Relaxed structures: Fm-3m SrO(100) on Pm-3m Sr3BiN(110)

6 cells of SrO(100) on 2 of Sr3BiN(110), with [011] along [1-10]; the film is strained by +1.2% and −4.6% in the plane and +1.0% along its normal. The learned potential PET-MAD placed the film on the substrate, for up to three pairs of terminations. DFT then relaxed up to 6 Å on each side of the interface, with the rest of the substrate held and the rest of the film rigid, and the same atoms of each slab alone.

The interface (12 Bi, 12 N, 42 O and 78 Sr atoms), relaxed in r2SCAN+rVV10:
144
Lattice="0 7.3668 0 -10.4183 0 0 0 0 53.76" pbc="T T F"
Sr -7.814 2.093 7.25
Sr -2.604 2.093 7.25
N -7.817 0.215 8.642
N -2.608 0.215 8.642
Sr -10.416 7.148 8.573
Sr -5.206 7.148 8.573
Bi -5.208 3.574 8.781
Bi 0.001 3.574 8.781
Sr -7.811 5.397 10.309
Sr -2.602 5.397 10.309
Sr -7.813 1.712 10.658
Sr -2.604 1.712 10.658
Bi -5.209 0 12.336
Bi 0 0 12.336
N -7.814 3.683 12.336
Sr -5.209 3.683 12.336
N -2.605 3.683 12.336
Sr 0 3.683 12.336
Sr -7.814 1.842 14.177
Sr -2.605 1.842 14.177
Sr -7.814 5.525 14.177
Sr -2.605 5.525 14.177
N -7.814 0 16.019
Sr -5.209 0 16.019
N -2.605 0 16.019
Sr 0 0 16.019
Bi -5.209 3.683 16.019
Bi 0 3.683 16.019
Sr -7.814 1.842 17.861
Sr -2.605 1.842 17.861
Sr -7.814 5.525 17.861
Sr -2.605 5.525 17.861
Bi -5.209 0 19.703
Bi 0 0 19.703
N -7.814 3.683 19.703
Sr -5.209 3.683 19.703
N -2.605 3.683 19.703
Sr 0 3.683 19.703
Sr -7.814 1.842 21.544
Sr -2.605 1.842 21.544
Sr -7.814 5.525 21.544
Sr -2.605 5.525 21.544
Sr -5.212 0.022 23.372
Sr -0.002 0.031 23.375
Bi -5.212 3.622 23.38
Bi -0.003 3.629 23.364
N -7.809 7.36 23.379
N -2.616 7.36 23.378
Sr -7.796 5.376 25.034
Sr -2.63 5.376 25.033
Sr -7.772 1.675 25.41
Sr -2.656 1.676 25.409
Sr -0.005 3.439 26.94
Bi -0.006 7.284 26.889
N -7.833 3.849 27.039
N -2.597 3.849 27.038
Bi -5.216 7.282 27.019
Sr -5.215 3.509 27.094
Sr -7.935 5.793 28.395
Sr -2.499 5.795 28.391
Sr -0.025 0.191 30.787
O -8.66 5.643 30.817
O -1.811 5.644 30.818
Sr -6.909 0.206 30.988
Sr -3.563 0.205 30.984
Sr -6.965 3.731 31
Sr -3.509 3.733 31
Sr -0.028 3.757 30.966
O -8.717 1.948 31.129
O -1.757 1.947 31.128
O -5.239 5.605 31.06
O -5.236 1.995 31.163
O -6.97 0.119 33.525
O -3.505 0.119 33.524
O -0.028 0.087 33.524
O -6.991 3.808 33.542
O -3.483 3.808 33.54
O -0.028 3.838 33.48
Sr -5.237 5.638 33.544
Sr -8.708 5.662 33.503
Sr -1.766 5.663 33.502
Sr -8.728 1.947 33.564
Sr -1.747 1.947 33.562
Sr -5.237 1.973 33.612
Sr -6.974 0.121 36.139
Sr -3.501 0.121 36.139
Sr -0.028 0.121 36.139
O -8.71 1.963 36.139
O -5.237 1.963 36.139
O -1.765 1.963 36.139
Sr -6.974 3.805 36.139
Sr -3.501 3.805 36.139
Sr -0.028 3.805 36.139
O -8.71 5.646 36.139
O -5.237 5.646 36.139
O -1.765 5.646 36.139
O -6.974 0.121 38.739
O -3.501 0.121 38.739
O -0.028 0.121 38.739
Sr -8.71 1.963 38.739
Sr -5.237 1.963 38.739
Sr -1.765 1.963 38.739
O -6.974 3.805 38.739
O -3.501 3.805 38.739
O -0.028 3.805 38.739
Sr -8.71 5.646 38.739
Sr -5.237 5.646 38.739
Sr -1.765 5.646 38.739
Sr -6.974 0.121 41.339
Sr -3.501 0.121 41.339
Sr -0.028 0.121 41.339
O -8.71 1.963 41.339
O -5.237 1.963 41.339
O -1.765 1.963 41.339
Sr -6.974 3.805 41.339
Sr -3.501 3.805 41.339
Sr -0.028 3.805 41.339
O -8.71 5.646 41.339
O -5.237 5.646 41.339
O -1.765 5.646 41.339
O -6.974 0.122 43.935
O -3.502 0.122 43.935
O -0.029 0.122 43.935
Sr -8.71 1.964 43.938
Sr -5.237 1.964 43.938
Sr -1.764 1.964 43.938
O -6.974 3.806 43.935
O -3.502 3.806 43.935
O -0.029 3.806 43.935
Sr -8.71 5.647 43.938
Sr -5.237 5.647 43.938
Sr -1.764 5.647 43.938
O -8.712 1.959 46.435
O -5.239 1.959 46.435
O -1.766 1.959 46.435
O -8.712 5.643 46.435
O -5.239 5.643 46.435
O -1.766 5.643 46.435
Sr -6.974 0.121 46.515
Sr -3.502 0.121 46.515
Sr -0.029 0.121 46.515
Sr -6.974 3.804 46.515
Sr -3.502 3.804 46.515
Sr -0.029 3.804 46.515

The strained slab of Fm-3m SrO(100) alone (42 O and 42 Sr atoms), relaxed in r2SCAN+rVV10:
84
Lattice="0 7.3668 0 -10.4183 0 0 0 0 28.8" pbc="T T F"
Sr -6.979 0.114 6.642
Sr -3.506 0.114 6.642
Sr -0.034 0.114 6.642
Sr -6.979 3.798 6.642
Sr -3.506 3.798 6.642
Sr -0.034 3.798 6.642
O -8.716 1.955 6.706
O -5.243 1.955 6.706
O -1.77 1.955 6.706
O -8.716 5.638 6.706
O -5.243 5.638 6.706
O -1.77 5.638 6.706
O -6.979 0.114 9.184
O -3.507 0.114 9.184
O -0.034 0.114 9.184
Sr -8.716 1.956 9.211
Sr -5.243 1.956 9.211
Sr -1.77 1.956 9.211
O -6.979 3.798 9.184
O -3.507 3.798 9.184
O -0.034 3.798 9.184
Sr -8.716 5.639 9.211
Sr -5.243 5.639 9.211
Sr -1.77 5.639 9.211
Sr -6.979 0.115 11.8
Sr -3.506 0.115 11.8
Sr -0.033 0.115 11.8
O -8.715 1.956 11.8
O -5.242 1.956 11.8
O -1.77 1.956 11.8
Sr -6.979 3.798 11.8
Sr -3.506 3.798 11.8
Sr -0.033 3.798 11.8
O -8.715 5.64 11.8
O -5.242 5.64 11.8
O -1.77 5.64 11.8
O -6.979 0.115 14.4
O -3.506 0.115 14.4
O -0.033 0.115 14.4
Sr -8.715 1.956 14.4
Sr -5.242 1.956 14.4
Sr -1.77 1.956 14.4
O -6.979 3.798 14.4
O -3.506 3.798 14.4
O -0.033 3.798 14.4
Sr -8.715 5.64 14.4
Sr -5.242 5.64 14.4
Sr -1.77 5.64 14.4
Sr -6.979 0.115 17
Sr -3.506 0.115 17
Sr -0.033 0.115 17
O -8.715 1.956 17
O -5.242 1.956 17
O -1.77 1.956 17
Sr -6.979 3.798 17
Sr -3.506 3.798 17
Sr -0.033 3.798 17
O -8.715 5.64 17
O -5.242 5.64 17
O -1.77 5.64 17
O -6.979 0.115 19.596
O -3.506 0.115 19.596
O -0.034 0.115 19.596
Sr -8.714 1.957 19.599
Sr -5.242 1.957 19.599
Sr -1.769 1.957 19.599
O -6.979 3.799 19.596
O -3.506 3.799 19.596
O -0.034 3.799 19.596
Sr -8.714 5.641 19.599
Sr -5.242 5.641 19.599
Sr -1.769 5.641 19.599
O -8.717 1.953 22.095
O -5.244 1.953 22.095
O -1.771 1.953 22.095
O -8.717 5.636 22.095
O -5.244 5.636 22.095
O -1.771 5.636 22.095
Sr -6.979 0.114 22.176
Sr -3.506 0.114 22.176
Sr -0.034 0.114 22.176
Sr -6.979 3.797 22.176
Sr -3.506 3.797 22.176
Sr -0.034 3.797 22.176
